Relaxed structures from a DFT study of these cases:
- an O vacancy near the interface of amorphous HfO2 on amorphous InGaZn4O7
- an O vacancy with added 2 H near the interface of amorphous HfO2 on amorphous InGaZn4O7

They can include metastable forms and reference structures, such as a clean host or a free molecule. Learned potentials proposed many of the starting structures, and made any amorphous part.

A periodic cell (Ga11H2Hf40In11O156Zn44, charge +1, net moment 1 μB), relaxed in r2SCAN:
264
Lattice="11 0 0 0 11 0 0 0 26.5684" pbc="T T T"
O 4.39 8.623 0.109
O 10.953 7.121 0.544
O 2.965 6.463 0.634
In 1.495 2.517 0.863
O 6.761 8.976 0.928
O 9.722 9.496 0.881
Zn 7.329 7.122 1.113
Zn 0.158 10.792 1.062
O 6.184 5.555 1.316
Zn 5.902 1.812 1.446
Zn 2.87 8.366 1.43
O 1.877 9.97 1.441
O 1.299 4.482 1.474
O 5.19 10.995 1.505
In 7.988 10.514 1.584
O 10.87 1.572 2.025
Zn 4.424 5.995 1.96
Zn 3.343 0.061 2.124
Zn 10.177 7.918 2.18
O 7.794 1.444 2.305
O 2.639 1.846 2.481
Zn 5.523 9.171 2.533
O 5.391 3.262 2.581
O 8.912 4.117 2.649
Zn 6.933 4.364 2.696
Ga 9.303 2.351 2.77
O 8.431 7.238 2.775
O 4.235 7.797 2.843
Zn 1.471 5.165 3.232
O 3.451 5.412 3.602
O 0.12 6.518 3.633
O 7.07 9.953 3.594
Zn 0.986 1.801 3.727
In 3.739 3.204 3.754
O 10.243 9.172 3.938
O 4.052 10.55 3.959
In 9.072 5.678 4.104
Zn 5.838 0.251 4.408
O 1.711 3.501 4.432
Zn 8.19 8.606 4.385
O 9.934 1.849 4.516
O 7.126 4.848 4.626
Ga 3.646 7.047 4.568
O 2.209 8.347 4.602
Ga 0.415 7.958 4.761
Zn 10.074 10.922 4.757
O 5.05 2.046 5.035
O 1.291 0.286 5.102
Ga 2.781 10.044 5.126
Zn 6.389 3.343 5.484
O 8.294 7.171 5.663
O 5.083 7.381 5.663
O 10.068 4.922 5.848
Zn 1.058 4.623 5.926
Zn 9.563 3.033 6.11
Zn 6.543 6.131 6.08
O 2.395 6.021 6.25
O 8.943 10.412 6.257
O 6.08 10.873 6.429
O 0.104 7.881 6.572
Ga 1.183 1.319 6.663
Zn 5.426 8.999 6.662
Zn 4.698 1.3 6.777
O 7.797 2.399 6.818
O 3.446 9.612 6.814
O 5.402 4.502 6.88
O 0.431 2.951 6.954
Ga 7.724 0.506 7.069
In 9.497 6.506 7.291
O 2.868 1.19 7.415
Zn 10.28 9.506 7.372
Zn 3.723 5.213 7.459
Zn 1.987 7.488 7.526
O 0.182 0.219 7.772
O 7.689 5.499 7.99
O 6.411 8.287 8.256
In 6.635 3.618 8.41
Ga 2.755 10.465 8.397
O 5.237 2.027 8.521
Zn 0.616 3.868 8.74
O 10.765 5.613 8.739
O 1.68 8.98 8.74
O 3.53 6.79 8.826
O 2.581 4.12 8.855
O 9.6 8.346 8.87
O 7.68 0.234 8.956
Zn 3.288 2.337 9.167
Zn 4.62 8.315 9.29
Ga 0.254 0.886 9.496
Zn 5.752 0.497 9.577
In 6.682 6.356 9.588
In 7.82 9.194 9.603
O 4.27 10.219 9.55
O 2.058 0.639 9.823
O 10.706 2.553 9.854
O 5.351 4.776 10.102
In 0.317 8.998 10.254
O 7.476 3.264 10.386
In 3.336 5.39 10.439
Ga 10.256 6.042 10.425
O 10.217 10.737 10.487
Zn 8.106 1.448 10.629
O 5.925 7.898 10.737
O 8.431 6.338 10.889
O 3.845 2.174 11.056
O 0.458 7.196 11.225
O 6.352 0.868 11.41
Zn 5.612 3.03 11.352
In 3.476 0.022 11.49
Zn 8.4 4.431 11.627
O 10.386 4.629 11.656
O 8.118 9.341 11.693
Zn 10.688 2.694 11.783
O 1.722 9.784 11.935
O 2.221 4.588 12.09
O 3.686 6.739 12.171
Zn 2.157 7.951 12.257
Zn 9.466 10.678 12.271
O 9.053 1.632 12.414
Zn 2.564 2.655 12.407
Ga 5.141 7.83 12.424
Zn 8.219 7.554 12.536
O 4.727 9.615 12.535
Zn 6.566 10.383 12.62
Zn 0.585 5.548 12.95
O 0.881 1.833 13.053
O 5.18 3.813 13.208
O 6.47 7.017 13.401
O 3.798 0.884 13.482
O 8.198 4.209 13.546
Zn 3.413 5.091 13.609
Zn 1.117 10.799 13.637
O 1.411 7.15 13.828
Zn 6.427 5.08 13.915
O 9.436 6.851 13.871
O 10.209 9.989 13.902
Ga 8.383 2.409 14.037
H 6.901 1.829 14.253
O 7.093 9.609 14.335
O 2.791 3.133 14.427
Zn 10.794 8.13 14.381
Zn 4.134 10.209 14.532
O 10.926 4.533 14.564
Hf 4.633 2.36 14.693
O 4.476 8.234 14.834
O 2.174 9.687 14.927
Hf 0.79 2.811 14.988
O 9.771 1.977 15.263
Hf 9.182 5.375 15.273
O 3.091 5.715 15.432
Hf 8.741 10.171 15.426
Hf 2.584 7.671 15.496
Hf 6.429 7.861 15.525
O 1.253 0.853 15.601
O 7.162 5.912 15.575
H 2.213 0.988 15.691
O 4.823 0.788 16.01
O 4.995 3.807 16.078
O 8.149 3.798 16.196
O 0.657 7.889 16.23
O 8.448 8.322 16.156
O 7.691 0.574 16.413
O 10.316 9.97 16.634
O 1.674 3.325 16.766
O 5.376 6.661 17.035
O 5.924 9.185 17.022
Hf 1.339 10.166 16.99
O 9.727 6.011 17.083
Hf 3.291 4.631 17.162
Hf 8.769 2.163 17.286
O 2.9 8.805 17.255
Hf 6.571 4.782 17.382
Hf 5.904 0.156 17.631
Hf 10.129 7.954 17.551
O 1.965 0.7 18.074
O 10.224 3.524 18.127
Hf 4.509 8.014 18.214
O 10.214 1.022 18.274
O 2.917 6.277 18.281
O 7.269 2.983 18.356
Hf 0.9 2.306 18.529
O 4.859 4.357 18.501
O 7.655 5.887 18.742
O 0.401 9.316 18.718
O 7.558 0.424 18.911
O 8.756 8.725 18.913
O 4.759 9.996 18.936
O 2.309 3.846 19.148
O 5.131 1.572 19.197
Hf 9.534 5.147 19.201
O 0.144 6.713 19.178
Hf 9.361 10.649 19.588
O 5.619 7.485 19.845
Hf 4.197 3.304 20.089
Hf 1.787 5.708 20.063
Hf 7.208 2.072 20.336
Hf 7.657 7.74 20.3
O 8.626 3.707 20.444
O 0.634 2.055 20.525
Hf 1.141 8.914 20.509
Hf 4.389 0.062 20.552
O 2.724 7.595 20.612
O 2.42 10.43 20.6
O 8.984 1.191 20.827
O 10.93 4.699 20.76
O 8.961 6.451 20.946
O 5.89 3.489 21.114
O 10.871 10.436 21.073
O 3.358 1.754 21.18
O 3.504 4.998 21.187
O 8.346 9.572 21.27
O 6.193 0.565 21.409
Hf 10.013 2.797 21.592
Hf 4.684 7.431 21.693
Hf 1.6 0.837 21.889
O 4.716 9.504 21.867
O 10.954 8.012 22.05
O 6.708 8.03 22.161
O 1.383 5.953 22.313
Hf 10.184 5.934 22.492
O 5.725 5.927 22.623
O 7.819 2.568 22.675
Hf 6.595 10.08 22.718
O 1.677 3.189 22.916
Hf 9.899 9.912 22.874
O 10.828 1.186 22.974
Hf 6.524 4.116 22.995
O 1.607 9.725 22.982
Hf 2.882 4.642 23.128
O 10.275 3.983 23.231
O 8.249 5.521 23.443
O 3.561 7.356 23.367
Hf 1.522 7.709 23.484
O 4.592 3.514 23.629
O 8.286 10.929 23.55
O 2.409 0.982 23.794
O 8.84 8.303 23.78
Hf 7.105 7.121 24.104
O 5.719 0.627 24.221
Hf 0.493 2.487 24.535
O 10.929 6.739 24.47
O 6.063 8.929 24.494
Hf 7.736 1.534 24.664
O 2.422 5.705 24.817
O 10.779 9.707 24.754
Hf 4.069 1.906 24.867
Zn 9.115 4.181 24.927
O 7.174 3.607 24.983
Hf 1.85 10.442 25.018
O 9.523 2.118 25.135
O 5.601 6.128 25.24
O 2.127 8.423 25.297
Hf 3.906 7.164 25.463
O 2.378 2.949 25.569
Hf 9.846 8.124 25.656
O 3.664 0.053 25.79
O 10.957 4.135 25.75
O 8.181 7.034 25.911
O 0.819 0.901 26.049
Hf 5.558 10.197 26.074
O 7.298 0.381 26.3
Zn 5.91 4.42 26.283
O 5.114 2.619 26.386
Hf 1.095 5.649 26.414

A periodic cell (Ga11H2Hf40In11O156Zn44, charge +1, net moment 1 μB), relaxed in r2SCAN:
264
Lattice="11 0 0 0 11 0 0 0 26.5684" pbc="T T T"
O 4.404 8.632 0.095
O 10.958 7.124 0.547
O 2.975 6.471 0.629
In 1.475 2.538 0.863
O 6.768 8.982 0.925
O 9.724 9.496 0.893
Zn 7.326 7.124 1.108
Zn 0.143 10.807 1.055
O 6.182 5.555 1.313
O 1.89 9.991 1.349
Zn 2.874 8.377 1.4
O 5.196 0.004 1.492
Zn 5.898 1.824 1.45
O 1.301 4.501 1.478
In 7.989 10.521 1.585
O 10.853 1.58 2.029
Zn 4.416 5.983 1.951
Zn 3.342 0.077 2.09
Zn 10.165 7.911 2.182
O 7.781 1.45 2.304
O 2.623 1.849 2.476
Zn 5.522 9.187 2.515
O 5.37 3.271 2.587
O 8.893 4.121 2.663
Zn 6.914 4.37 2.706
Ga 9.287 2.357 2.778
O 8.418 7.238 2.781
O 4.239 7.805 2.819
Zn 1.46 5.173 3.241
O 3.441 5.426 3.608
O 0.1 6.513 3.643
O 7.062 9.959 3.596
Zn 0.972 1.802 3.723
In 3.718 3.205 3.759
O 10.237 9.169 3.946
O 4.035 10.544 3.93
In 9.048 5.68 4.119
Zn 5.815 0.245 4.411
O 1.692 3.501 4.433
Zn 8.171 8.603 4.387
O 9.915 1.846 4.521
Ga 3.666 7.076 4.529
O 7.098 4.849 4.639
O 2.204 8.338 4.602
Ga 0.407 7.949 4.767
Zn 10.052 10.921 4.752
O 5.023 2.039 5.042
O 1.284 0.289 5.091
Ga 2.771 10.047 5.109
Zn 6.359 3.341 5.49
O 8.271 7.172 5.674
O 5.068 7.383 5.666
Zn 1.016 4.606 5.933
O 10.03 4.911 5.862
Zn 9.533 3.021 6.117
Zn 6.519 6.127 6.104
O 2.34 5.978 6.3
O 8.921 10.42 6.257
O 6.059 10.87 6.43
O 0.081 7.868 6.573
Ga 1.173 1.314 6.656
Zn 5.404 8.996 6.681
Zn 4.678 1.296 6.791
O 7.767 2.396 6.827
O 3.442 9.641 6.796
O 5.373 4.486 6.894
O 0.403 2.933 6.96
Ga 7.697 0.504 7.072
In 9.468 6.497 7.308
O 2.848 1.198 7.429
Zn 10.253 9.495 7.351
Zn 3.687 5.178 7.472
Zn 1.939 7.439 7.549
O 0.191 0.188 7.759
O 7.646 5.509 8.009
O 6.378 8.279 8.28
In 6.611 3.614 8.422
Ga 2.73 10.454 8.377
O 5.217 2.013 8.546
Zn 0.604 3.849 8.748
O 10.749 5.595 8.746
O 1.683 8.953 8.739
O 3.518 6.77 8.833
O 9.575 8.33 8.846
O 2.566 4.089 8.907
O 7.652 0.224 8.957
Zn 3.282 2.311 9.207
Zn 4.596 8.298 9.315
Ga 0.223 0.867 9.479
O 4.24 10.204 9.549
Zn 5.725 0.482 9.61
In 6.657 6.343 9.639
In 7.805 9.182 9.591
O 2.024 0.615 9.822
O 10.664 2.529 9.842
O 5.332 4.744 10.138
In 0.291 8.972 10.228
O 7.47 3.251 10.384
Ga 10.256 6.005 10.442
In 3.33 5.409 10.454
O 10.181 10.708 10.452
Zn 8.108 1.438 10.607
O 5.867 7.876 10.78
O 8.428 6.306 10.9
O 3.847 2.071 11.114
O 0.432 7.189 11.218
O 6.36 0.866 11.427
Zn 5.613 2.995 11.368
In 3.384 10.933 11.468
Zn 8.396 4.401 11.64
O 10.383 4.593 11.665
O 8.104 9.299 11.678
Zn 10.671 2.657 11.78
O 1.657 9.733 11.94
O 2.205 4.611 12.089
O 3.671 6.74 12.205
Zn 9.445 10.645 12.24
Zn 2.517 2.713 12.328
Zn 2.086 7.891 12.283
O 9.042 1.591 12.403
Zn 8.24 7.52 12.544
Ga 5.114 7.842 12.503
O 4.72 9.652 12.567
Zn 6.582 10.358 12.605
O 0.911 1.804 12.987
Zn 0.524 5.455 13.036
O 5.207 3.796 13.224
O 6.5 7.008 13.402
O 3.652 0.787 13.568
O 8.198 4.167 13.554
Zn 3.385 5.103 13.616
Zn 0.999 10.685 13.687
Zn 6.465 5.086 13.901
O 9.445 6.756 13.873
O 1.383 7.059 13.855
O 10.151 9.891 13.86
Ga 8.37 2.367 14.025
H 2.83 0.882 14.08
H 6.862 1.818 14.233
O 7.079 9.608 14.338
O 2.84 3.08 14.383
Zn 10.762 8.056 14.403
O 10.899 4.376 14.601
Zn 4.255 10.117 14.655
Hf 4.7 2.429 14.759
O 4.517 8.134 14.787
O 2.253 9.602 14.847
Hf 0.865 2.627 15.012
O 9.683 1.861 15.264
Hf 9.228 5.304 15.316
O 3.108 5.678 15.448
Hf 8.738 10.2 15.415
O 1.169 0.735 15.463
Hf 2.586 7.644 15.505
Hf 6.468 7.827 15.536
O 7.189 5.882 15.591
O 4.89 0.737 15.93
O 5.013 3.784 16.116
O 8.464 8.33 16.14
O 8.157 3.787 16.231
O 0.669 7.903 16.216
O 7.658 0.56 16.432
O 10.309 9.974 16.606
O 1.718 3.282 16.761
Hf 1.366 10.254 16.865
O 5.908 9.178 16.995
O 9.768 6.029 17.109
O 5.407 6.652 17.054
Hf 3.285 4.623 17.195
O 2.927 8.826 17.215
Hf 8.768 2.135 17.292
Hf 6.6 4.792 17.423
Hf 10.147 8.001 17.541
Hf 5.914 0.147 17.632
O 1.968 0.716 18.045
O 10.24 3.53 18.119
Hf 4.507 8.013 18.209
O 10.221 1.03 18.272
O 2.918 6.288 18.263
O 7.27 2.973 18.373
Hf 0.914 2.305 18.527
O 4.866 4.355 18.514
O 0.372 9.389 18.682
O 7.68 5.881 18.759
O 7.573 0.419 18.914
O 8.752 8.728 18.903
O 4.782 9.976 18.938
O 2.323 3.853 19.148
O 5.117 1.557 19.178
Hf 9.571 5.155 19.202
O 0.203 6.799 19.228
Hf 9.393 10.643 19.581
O 5.641 7.486 19.838
Hf 4.207 3.284 20.096
Hf 1.813 5.713 20.08
Hf 7.234 2.066 20.342
Hf 7.675 7.743 20.303
O 8.658 3.711 20.437
Hf 1.124 8.874 20.431
Hf 4.39 0.042 20.546
O 0.666 2.041 20.528
O 2.755 7.6 20.593
O 2.426 10.389 20.586
O 10.968 4.706 20.739
O 9.014 1.189 20.82
O 8.991 6.457 20.945
O 5.903 3.478 21.11
O 10.898 10.415 21.07
O 3.367 1.729 21.193
O 3.53 5.002 21.18
O 8.371 9.57 21.268
O 6.202 0.558 21.394
Hf 10.049 2.793 21.58
Hf 4.702 7.433 21.681
Hf 1.611 0.789 21.889
O 4.727 9.501 21.872
O 10.978 8.024 22.048
O 6.725 8.035 22.159
O 1.407 5.97 22.307
Hf 10.206 5.944 22.497
O 5.744 5.927 22.615
O 7.83 2.561 22.661
Hf 6.608 10.086 22.714
O 1.709 3.225 22.928
Hf 9.916 9.907 22.87
O 10.842 1.19 22.957
Hf 6.545 4.115 22.988
O 1.63 9.753 23.02
Hf 2.918 4.667 23.129
O 10.299 3.99 23.214
O 8.269 5.521 23.441
O 3.578 7.355 23.361
Hf 1.545 7.732 23.474
O 8.302 10.925 23.545
O 4.616 3.518 23.628
O 2.376 1.008 23.821
O 8.865 8.29 23.77
Hf 7.122 7.121 24.097
O 5.737 0.625 24.212
Hf 0.531 2.484 24.518
O 10.953 6.745 24.468
O 6.083 8.929 24.489
Hf 7.756 1.533 24.656
O 2.447 5.707 24.821
O 10.781 9.716 24.765
Hf 4.074 1.918 24.865
Zn 9.142 4.171 24.914
O 7.194 3.607 24.974
O 9.545 2.123 25.111
Hf 1.858 10.446 25.057
O 5.616 6.129 25.234
O 2.135 8.416 25.3
Hf 3.923 7.167 25.455
O 2.403 2.954 25.588
O 10.985 4.132 25.745
Hf 9.859 8.126 25.655
O 3.688 0.061 25.776
O 8.188 7.045 25.911
O 0.817 0.919 26.06
Hf 5.578 10.205 26.059
O 7.321 0.38 26.292
Zn 5.929 4.422 26.272
O 5.136 2.621 26.379
Hf 1.107 5.659 26.406

A periodic cell (Ga11H2Hf40In11O156Zn44), relaxed in r2SCAN:
264
Lattice="11 0 0 0 11 0 0 0 26.5684" pbc="T T T"
O 4.396 8.609 0.149
O 10.952 7.107 0.557
O 2.959 6.47 0.666
In 1.462 2.51 0.851
O 6.78 8.959 0.916
O 9.721 9.486 0.873
Zn 7.344 7.098 1.113
Zn 0.158 10.775 1.055
O 6.18 5.538 1.32
Zn 5.907 1.786 1.429
O 1.293 4.474 1.478
Zn 2.864 8.357 1.454
O 1.869 9.957 1.476
O 5.176 10.972 1.522
In 7.993 10.504 1.585
O 10.855 1.564 2.027
Zn 4.431 6.008 1.972
Zn 3.331 0.055 2.146
Zn 10.167 7.918 2.18
O 7.801 1.435 2.31
O 2.627 1.851 2.474
Zn 5.54 9.138 2.503
O 5.401 3.23 2.586
O 8.9 4.117 2.684
Zn 6.924 4.357 2.703
Ga 9.298 2.353 2.78
O 8.425 7.249 2.787
O 4.247 7.794 2.88
Zn 1.477 5.177 3.218
O 3.457 5.413 3.615
O 7.051 9.952 3.581
Zn 0.987 1.831 3.712
In 3.736 3.205 3.739
O 0.115 6.502 3.656
O 10.258 9.171 3.913
O 3.998 10.571 4.001
In 9.042 5.705 4.126
Zn 5.792 0.233 4.383
O 1.718 3.521 4.432
O 9.955 1.868 4.519
Zn 8.207 8.682 4.453
O 7.089 4.873 4.631
Ga 3.629 7.043 4.601
O 2.194 8.347 4.571
Zn 10.136 10.933 4.731
Ga 0.405 7.953 4.767
O 5.027 2.054 5.041
O 1.28 0.293 5.078
Ga 2.746 10.026 5.16
Zn 6.369 3.353 5.481
O 8.269 7.193 5.674
O 5.05 7.373 5.723
Zn 1.044 4.692 5.897
O 10.043 4.957 5.868
Zn 9.561 3.061 6.106
Zn 6.527 6.134 6.106
O 8.89 10.384 6.116
O 2.377 6.088 6.265
O 6.009 10.841 6.386
Ga 1.194 1.352 6.623
O 0.089 7.93 6.572
O 7.769 2.413 6.744
Zn 4.682 1.302 6.782
Zn 5.372 8.979 6.751
Ga 7.687 0.495 6.947
O 0.469 2.995 6.898
O 5.352 4.491 6.884
O 3.303 9.494 6.877
In 9.458 6.575 7.33
O 2.855 1.133 7.4
Zn 10.2 9.554 7.374
Zn 3.714 5.299 7.47
Zn 1.992 7.658 7.543
O 0.106 0.293 7.675
O 7.619 5.526 7.984
In 6.58 3.648 8.429
O 6.356 8.344 8.357
O 5.227 2.011 8.527
Ga 2.667 10.457 8.455
Zn 0.665 3.92 8.668
O 10.678 5.581 8.735
O 7.684 0.267 8.764
O 3.503 6.901 8.832
O 9.404 8.379 8.758
O 1.464 9.085 8.827
O 2.62 4.149 8.872
Zn 3.309 2.353 9.219
Ga 0.229 0.92 9.408
Zn 4.641 8.358 9.451
Zn 5.752 0.533 9.647
In 6.731 6.454 9.628
O 4.196 10.251 9.592
O 10.711 2.616 9.736
O 2.029 0.766 9.824
In 7.72 9.342 9.819
O 5.338 4.888 10.053
In 10.963 8.936 10.318
O 10.092 10.865 10.338
Zn 8.266 1.358 10.425
O 7.348 3.113 10.419
In 3.283 5.519 10.437
Ga 10.257 5.927 10.468
O 8.409 6.097 10.906
O 6.055 8.007 10.866
O 4.032 2.086 11.066
O 0.542 7.097 11.076
O 6.919 10.991 11.134
Zn 5.543 3.331 11.361
O 8.949 8.867 11.516
In 3.299 10.965 11.514
Zn 10.86 2.687 11.661
Zn 8.413 4.229 11.682
O 10.405 4.571 11.724
O 1.541 9.787 11.912
O 2.294 4.583 12.059
O 3.695 6.891 12.073
O 9.215 1.669 12.185
Zn 2.064 7.962 12.193
Zn 9.455 10.653 12.228
Zn 2.658 2.64 12.407
Zn 8.263 7.392 12.558
Ga 5.154 7.93 12.577
O 4.668 9.721 12.588
O 0.921 1.874 13.009
Zn 0.594 5.453 13.049
Zn 6.312 10.817 12.976
O 5.138 3.895 13.212
O 6.504 6.944 13.397
O 3.469 0.876 13.478
H 5.986 1.411 13.473
O 8.167 3.955 13.606
Zn 3.448 5.074 13.626
Zn 1.121 10.876 13.703
O 1.384 7.116 13.785
Ga 8.696 2.197 13.914
O 9.484 6.704 13.917
O 10.19 10.002 13.89
Zn 6.477 4.993 14.012
H 7.96 0.797 14.089
Zn 10.749 8.129 14.317
O 7.062 9.514 14.27
O 2.831 3.203 14.399
O 10.978 4.433 14.64
Zn 4.052 10.216 14.585
Hf 4.585 2.238 14.671
O 4.492 8.156 14.723
O 2.178 9.627 14.868
Hf 0.932 2.661 15.038
Hf 8.683 10.232 15.342
O 9.835 2.031 15.371
Hf 9.278 5.272 15.366
O 3.111 5.716 15.438
Hf 2.554 7.665 15.457
Hf 6.451 7.807 15.506
O 1.145 0.785 15.573
O 7.225 5.875 15.597
O 4.805 0.665 15.95
O 5.042 3.711 16.048
O 8.44 8.329 16.103
O 0.625 7.919 16.177
O 8.169 3.818 16.31
O 7.644 0.58 16.448
O 10.232 10.008 16.592
O 1.775 3.282 16.814
Hf 1.312 10.252 16.867
O 5.376 6.589 17.025
O 5.9 9.129 16.986
Hf 3.345 4.591 17.129
O 9.79 6.036 17.155
O 2.892 8.771 17.21
Hf 8.799 2.135 17.277
Hf 6.588 4.731 17.403
Hf 10.069 8.045 17.462
Hf 5.896 0.092 17.629
O 1.954 0.669 18.099
O 10.266 3.529 18.145
Hf 4.474 7.945 18.192
O 10.2 1.027 18.312
O 2.955 6.218 18.293
O 7.265 2.889 18.377
Hf 0.928 2.278 18.544
O 4.87 4.269 18.503
O 0.282 9.396 18.66
O 7.66 5.824 18.772
O 7.527 0.301 18.948
O 8.717 8.668 18.907
O 4.756 9.914 18.923
O 5.102 1.496 19.186
O 2.326 3.792 19.213
Hf 9.552 5.123 19.221
O 0.289 6.849 19.344
Hf 9.377 10.594 19.563
O 5.623 7.437 19.834
Hf 4.194 3.224 20.093
Hf 1.849 5.669 20.081
Hf 7.211 1.99 20.319
Hf 7.651 7.689 20.302
O 8.639 3.659 20.433
Hf 1.061 8.754 20.374
O 0.647 1.992 20.547
Hf 4.354 10.966 20.532
O 2.761 7.562 20.601
O 2.397 10.292 20.558
O 8.991 1.125 20.828
O 10.949 4.672 20.756
O 8.987 6.418 20.95
O 5.897 3.406 21.118
O 10.885 10.336 21.064
O 3.337 1.654 21.181
O 3.576 4.996 21.19
O 8.356 9.514 21.281
O 6.167 0.502 21.403
Hf 10.021 2.735 21.579
Hf 4.683 7.373 21.673
Hf 1.59 0.691 21.853
O 4.702 9.442 21.877
O 10.96 7.985 22.074
O 6.703 7.988 22.166
O 1.413 5.943 22.32
Hf 10.226 5.887 22.479
O 5.747 5.876 22.639
O 7.847 2.51 22.68
Hf 6.575 10.043 22.721
Hf 9.877 9.859 22.85
O 10.842 1.14 22.954
O 1.746 3.259 22.972
Hf 6.554 4.061 22.978
O 1.663 9.717 23.02
Hf 2.967 4.683 23.146
O 10.305 3.93 23.216
O 8.277 5.477 23.443
O 3.569 7.282 23.369
Hf 1.538 7.708 23.475
O 4.633 3.478 23.638
O 8.276 10.874 23.561
O 2.359 0.993 23.797
O 8.836 8.254 23.786
Hf 7.108 7.069 24.095
O 5.725 0.578 24.222
Hf 0.549 2.459 24.491
O 10.961 6.707 24.487
O 6.041 8.875 24.509
Hf 7.762 1.5 24.658
O 10.786 9.658 24.735
Hf 4.064 1.882 24.857
Zn 9.146 4.131 24.911
O 2.467 5.671 24.868
O 7.191 3.572 24.979
Hf 1.846 10.423 25.019
O 9.549 2.083 25.112
O 5.599 6.102 25.256
O 2.147 8.401 25.3
Hf 3.917 7.158 25.48
O 2.405 2.902 25.6
Hf 9.85 8.088 25.647
O 3.67 0.02 25.771
O 10.992 4.094 25.751
O 8.186 6.992 25.914
O 0.816 0.873 26.058
Hf 5.563 10.174 26.066
O 7.288 0.375 26.316
Zn 5.914 4.392 26.27
O 5.122 2.591 26.378
Hf 1.097 5.638 26.409
